Relaxed surfaces of LaFe3Al2 (Cmmm)

Miller indices refer to the conventional cell with roughly a = 5.5 Å, b = 9.1 Å, c = 4.1 Å. A slab's termination, or an adsorbate's site, needn't be the most stable one. Unless it was free, the lattice is the bulk crystal's, which may come from another functional.

A (110) slab (6 Al, 9 Fe and 3 La atoms, net moment 22.7 μB), relaxed in r2SCAN with the first 6 atoms held:
18
Lattice="4.0943 0 0 0 5.3233 0 0 0 28.185" pbc="T T F"
Fe 0 2.675 12.543
Al 2.047 1.228 13.28
Fe 2.047 3.889 13.28
Fe 0 5.103 14.017
La 0 2.455 15.642
Al 2.047 5.117 15.642
Fe 0 0.241 7.964
Al 2.047 4.07 8.452
Fe 2.047 1.417 8.61
Fe 0 2.613 9.173
Al 2.047 2.681 10.901
La 0 5.31 10.921
Fe 0 5.13 17.281
Fe 2.047 0.991 18.004
Al 2.047 3.726 18.025
Fe 0 2.242 18.643
Al 2.047 2.287 20.213
La 0 4.98 20.329

A (201) slab (20 Al, 30 Fe and 10 La atoms, net moment 75.5 μB), relaxed in r2SCAN:
60
Lattice="6.7157 0 0 -1.0996 13.3862 0 0 0 27.0908" pbc="T T F"
Fe -0.993 13.253 8.177
La 1.999 4.4 8.904
La 1.37 11.063 8.887
Al 2.245 1.043 8.966
Al 5.299 4.314 8.996
Fe 4.196 6.767 9.029
Al 1.78 7.776 9.005
Fe 5.972 8.678 9.049
Al 4.737 11.027 8.975
Fe 4.68 0 9.09
Fe 6.502 2.003 9.071
Fe 4.286 2.199 10.089
Fe 3.791 8.912 10.137
Fe 2.143 2.339 11.246
Al -0.243 3.358 11.234
La -0.508 6.667 11.225
Al 2.821 6.663 11.224
Fe 4.031 4.34 11.266
Fe 1.597 9.019 11.273
Al -0.803 10.045 11.254
Fe 3.453 11.08 11.25
La -1.057 13.336 11.299
Al 2.239 13.365 11.268
Fe 1.834 4.507 12.394
Fe 1.272 11.192 12.424
Al 0.862 2.299 13.545
La 4.22 2.299 13.545
Fe 6.324 4.599 13.514
Al 3.95 5.659 13.528
Fe 1.558 6.716 13.516
Al 0.312 8.993 13.545
La 3.67 8.993 13.545
Fe 2.115 0 13.577
Fe 5.782 11.269 13.574
Al 3.389 12.326 13.563
Fe 6.605 0.092 14.697
Fe 6.067 6.794 14.667
Fe 4.408 0.259 15.825
Fe 6.296 2.26 15.845
La 1.681 4.649 15.791
Al 5.1 4.62 15.823
Fe 3.887 6.905 15.84
Al 1.427 7.94 15.837
Fe 5.743 8.966 15.818
Al 1.967 1.241 15.857
La 1.132 11.318 15.866
Al 4.519 11.323 15.866
Fe 4.153 2.4 17.002
Fe 3.548 9.073 16.953
Fe 1.937 2.596 18.02
Fe 3.759 4.599 18
Fe 1.367 9.308 18.042
Al 3.14 0.285 18.094
Al 6.194 3.556 18.125
Al 2.603 6.958 18.115
Al 5.56 10.209 18.086
Fe 3.143 11.218 18.062
La 6.44 0.199 18.187
La 5.969 6.923 18.203
Fe 1.617 4.733 18.914

A (010) slab (6 Al, 9 Fe and 3 La atoms, net moment 22.3 μB), relaxed in r2SCAN with the first 6 atoms held:
18
Lattice="4.0943 0 0 0 5.5256 0 0 0 27.8701" pbc="T T F"
Fe 0 2.763 12.37
Al 2.047 1.381 13.225
Al 2.047 4.144 13.225
Fe 0 0 14.08
Fe 2.047 0 15.5
La 0 2.763 15.5
Fe 0 0 8.173
Al 2.047 1.389 8.737
Al 2.047 4.137 8.737
Fe 0 2.763 9.442
La 0 0 10.972
Fe 2.047 2.763 10.959
Fe 0 0 16.922
Al 2.047 1.336 17.779
Al 2.047 4.189 17.779
Fe 0 2.763 18.549
Fe 2.047 2.763 19.892
La 0 0 20.049

A (221) slab (24 Al, 36 Fe and 12 La atoms, net moment 88.5 μB), relaxed in r2SCAN:
72
Lattice="5.3233 0 0 -0.4124 18.9061 0 0 0 27.914" pbc="T T F"
La -0.271 18.605 7.904
Al 2.697 1.579 8.825
Al 1.281 6.447 8.843
Fe 2.658 4.173 8.915
Al 5.014 11.038 8.877
Fe -0.257 13.6 8.871
Al 3.67 15.843 8.871
Fe 3.904 6.405 9.009
Fe 0.988 15.902 9.022
Fe 5.113 8.534 9.343
Fe 2.263 17.939 9.372
La 0.012 3.516 9.719
La 2.413 12.927 9.683
Fe 2.714 7.969 10.352
Fe -0.191 17.345 10.518
Fe 1.42 0.583 10.871
Al 4.121 0.6 10.857
Al 1.253 10.045 10.868
Fe 3.907 10.037 10.92
Al 2.633 5.391 11.013
Al -0.253 14.801 10.99
Fe 2.619 2.777 11.172
Fe -0.266 12.225 11.176
La 0.006 7.084 11.918
La 2.442 16.536 11.952
Fe 0.248 2.024 12.498
Fe 2.698 11.462 12.498
Fe 1.433 4.143 12.939
Al 4.102 4.112 12.904
Al 2.659 8.853 12.925
Al 1.238 13.57 12.896
Fe 3.887 13.577 12.938
Al -0.21 18.343 12.946
Fe -0.222 15.744 13.339
Fe 2.676 6.264 13.39
La 0.004 10.631 13.95
La 2.863 1.196 13.964
Fe 0.192 5.563 14.524
Fe 2.677 14.988 14.575
Al 0.208 2.973 14.989
Fe 1.435 7.684 14.975
Al 4.089 7.714 15.01
Al 2.666 12.39 14.968
Al 1.218 17.163 15.018
Fe 3.892 17.155 14.976
Fe 0.17 0.365 15.416
Fe 2.62 9.803 15.416
La 2.861 4.743 15.996
La 0.013 14.197 15.962
Fe 0.249 9.05 16.742
Fe 2.721 18.508 16.738
Al 0.235 6.436 16.901
Al 2.709 15.932 16.924
Al 1.615 1.781 17.046
Fe 4.284 1.79 16.994
Fe 1.448 11.244 17.043
Al 4.07 11.227 17.057
Fe 2.646 13.387 17.396
Fe 0.154 3.857 17.562
La 2.855 8.31 18.195
La 0.042 17.806 18.231
Fe 0.192 12.794 18.542
Fe 3.078 3.293 18.571
Fe 4.287 5.422 18.905
Fe 1.468 14.831 18.892
Al 3.177 0.788 19.037
Fe 0.21 7.654 18.999
Al 4.109 14.889 19.043
Fe 2.712 17.133 19.043
Al 1.586 5.38 19.071
Al 0.17 10.247 19.089
La 2.727 12.128 20.01

A (110) slab (24 Al, 36 Fe and 12 La atoms, net moment 88.7 μB), relaxed in r2SCAN:
72
Lattice="6.7157 0 0 3.4468 12.9815 0 0 0 29.8094" pbc="T T F"
La 4.107 3.167 7.93
Al 7.486 3.15 7.969
La 3.411 12.767 7.967
Al 6.832 12.967 8.011
Fe 2.119 1.614 9.516
Fe 6.41 4.881 9.501
Fe 3.953 8.229 9.538
Fe 7.972 11.319 9.632
Al 8.157 8.832 10.048
Al 3.965 5.627 10.117
Fe 4.335 0.738 10.221
Al 6.379 2.316 10.164
Fe 1.856 4.007 10.161
Al 5.612 12.091 10.202
Fe 6.062 7.196 10.281
Fe 3.48 10.503 10.268
Fe 5.747 9.571 10.684
Fe 8.282 6.359 10.754
Fe 3.996 3.092 10.937
Fe 9.958 12.817 10.954
La 1.936 1.495 12.537
Al 2.81 4.799 12.515
La 6.166 4.759 12.508
La 3.667 7.988 12.515
Al 7.041 7.994 12.529
Al 5.308 1.499 12.553
Al 4.549 11.201 12.561
La 7.875 11.188 12.585
Fe 4.063 3.144 14.121
Fe 8.276 6.365 14.222
Fe 5.774 9.595 14.239
Fe 10.023 12.868 14.173
Al 4.168 0.623 14.905
Fe 6.267 2.256 14.907
Al 1.673 3.871 14.887
Fe 3.78 5.498 14.906
Al 5.891 7.114 14.905
Fe 8.002 8.73 14.903
Al 3.393 10.356 14.922
Fe 5.515 11.971 14.902
Fe 1.759 1.359 15.636
Fe 6.008 4.632 15.571
Fe 3.505 7.862 15.587
Fe 7.719 11.084 15.688
La 3.907 3.039 17.224
Al 7.233 3.026 17.248
Al 4.741 6.233 17.281
La 8.115 6.239 17.294
Al 8.972 9.428 17.294
La 5.616 9.468 17.302
Al 6.474 12.729 17.257
La 9.846 12.732 17.273
Fe 1.824 1.411 18.855
Fe 7.786 11.135 18.872
Fe 6.034 4.656 19.126
Fe 3.5 7.868 19.056
Fe 1.586 3.724 19.541
Fe 5.72 7.031 19.528
Fe 4 0.507 19.588
Al 6.17 2.136 19.607
Fe 3.21 10.22 19.648
Al 5.403 11.911 19.645
Al 7.816 8.6 19.693
Al 3.625 5.395 19.761
Fe 3.81 2.908 20.178
Fe 7.829 5.998 20.271
Fe 5.372 9.346 20.308
Fe 9.663 12.613 20.293
Al 4.95 1.261 21.799
La 1.656 1.46 21.842
Al 4.296 11.077 21.841
La 7.675 11.061 21.879
